Relaxed crystal structures

ZrGaSb (P4/nmm), relaxed in r2SCAN:
{"group": "P4/nmm", "origin": 1, "cell": {"a": 3.933, "c": 8.449}, "sites": [["Ga", "2a", 0, 0, 0], ["Zr", "2c", 0, 0.5, 0.2664], ["Sb", "2c", 0, 0.5, 0.6374]]}

ZrGaSb (Cmcm), relaxed in r2SCAN:
{"group": "Cmcm", "cell": {"a": 3.995, "b": 16.148, "c": 3.981}, "sites": [["Zr", "4c", 0, 0.1121, 0.25], ["Ga", "4c", 0, 0.7498, 0.25], ["Sb", "4c", 0, 0.4228, 0.25]]}

ZrGaSb (I4/mmm), relaxed in r2SCAN:
{"group": "I4/mmm", "cell": {"a": 3.998, "c": 16.162}, "sites": [["Ga", "4c", 0, 0.5, 0], ["Zr", "4e", 0, 0, 0.1233], ["Sb", "4e", 0, 0, 0.3194]]}

ZrGaSn (I4/mmm), relaxed in r2SCAN:
{"group": "I4/mmm", "cell": {"a": 4.27, "c": 14.033}, "sites": [["Ga", "4c", 0, 0.5, 0], ["Zr", "4e", 0, 0, 0.1309], ["Sn", "4e", 0, 0, 0.3419]]}

ZrGaSn (Cmmm), relaxed in r2SCAN:
{"group": "Cmmm", "cell": {"a": 14.505, "b": 4.136, "c": 4.116}, "sites": [["Zr", "4g", 0.3657, 0, 0], ["Sn", "4h", 0.1742, 0, 0.5], ["Ga", "2c", 0.5, 0, 0.5], ["Ga", "2a", 0, 0, 0]]}

Zr2Ga3Sn (Pmma), relaxed in r2SCAN:
{"group": "Pmma", "cell": {"a": 4.08, "b": 4.141, "c": 13.543}, "sites": [["Sn", "2f", 0.25, 0.5, 0.0816], ["Zr", "2e", 0.75, 0, 0.121], ["Ga", "2e", 0.25, 0, 0.2656], ["Ga", "2f", 0.75, 0.5, 0.2678], ["Zr", "2e", 0.75, 0, 0.406], ["Ga", "2f", 0.25, 0.5, 0.4306]]}

Zr2Ga3Sb (Pmma), relaxed in r2SCAN:
{"group": "Pmma", "cell": {"a": 4.007, "b": 4.095, "c": 14.557}, "sites": [["Sb", "2f", 0.25, 0.5, 0.0912], ["Zr", "2e", 0.75, 0, 0.1453], ["Ga", "2e", 0.25, 0, 0.2781], ["Ga", "2f", 0.75, 0.5, 0.2792], ["Zr", "2e", 0.75, 0, 0.4108], ["Ga", "2f", 0.25, 0.5, 0.4357]]}

ZrGa2 (Imma), relaxed in r2SCAN:
{"group": "Imma", "cell": {"a": 4, "b": 6.606, "c": 7.912}, "sites": [["Zr", "4e", 0, 0.25, 0.5724], ["Ga", "8h", 0, 0.0507, 0.1543]]}
